Relaxed structures from a DFT study of one W atom on free-standing graphene with a single C vacancy, at 4% biaxial tension

They can include metastable forms and reference structures, such as a clean host or a free molecule. Learned potentials proposed many of the starting structures, and made any amorphous part.

A slab (C71W), relaxed in r2SCAN+rVV10:
72
Lattice="15.3176 0 0 -7.6588 13.2655 0 0 0 14" pbc="T T F"
C 5.136 0.002 6.367
C 7.657 0.002 6.356
C 10.178 0.002 6.367
C 5.119 1.478 6.373
C 7.657 1.476 6.359
C 10.195 1.478 6.373
C 3.841 2.219 6.393
C 6.386 2.215 6.364
C 8.928 2.215 6.364
C 11.472 2.219 6.393
C -1.3 3.733 6.389
C 1.297 3.733 6.389
C 3.838 3.696 6.373
C 6.384 3.687 6.364
C 8.929 3.687 6.364
C 11.476 3.696 6.373
C 2.568 4.449 6.367
C 5.11 4.425 6.364
C 7.657 4.422 6.362
C 10.203 4.425 6.364
C 12.745 4.449 6.367
C -0.002 4.454 6.38
C -2.561 5.909 6.356
C -0.002 5.911 6.359
C 2.557 5.909 6.356
C 5.106 5.895 6.359
C 7.657 5.891 6.364
C 10.208 5.895 6.359
C -1.281 6.642 6.353
C 1.277 6.642 6.353
C 3.829 6.632 6.355
C 6.381 6.626 6.364
C 8.933 6.626 6.364
C 11.485 6.632 6.355
C -3.823 8.095 6.356
C -1.276 8.108 6.351
C 1.273 8.108 6.351
C 3.819 8.095 6.356
C 6.376 8.092 6.374
C 8.938 8.092 6.374
C -2.548 8.837 6.354
C -0.002 8.844 6.35
C 2.544 8.837 6.354
C 5.089 8.815 6.367
C 7.657 8.828 6.394
C 10.224 8.815 6.367
C -5.077 10.275 6.39
C -2.542 10.31 6.359
C -0.002 10.315 6.351
C 2.538 10.31 6.359
C 5.074 10.275 6.389
C -3.804 11.039 6.381
C 3.8 11.039 6.381
C -1.27 11.052 6.354
C 1.266 11.052 6.354
C -3.779 12.524 6.389
C -1.264 12.527 6.356
C 1.26 12.527 6.356
C 3.775 12.524 6.389
C 2.575 1.488 6.457
C 12.739 1.488 6.457
C -1.309 2.285 6.472
C 1.305 2.285 6.472
C 7.657 10.29 6.458
C -6.335 10.991 6.473
C 6.331 10.991 6.472
C -5.028 13.255 6.473
C 5.024 13.255 6.472
C -0.002 1.664 6.655
C -6.22 12.434 6.657
C 6.216 12.434 6.655
W 15.315 0.001 7.65
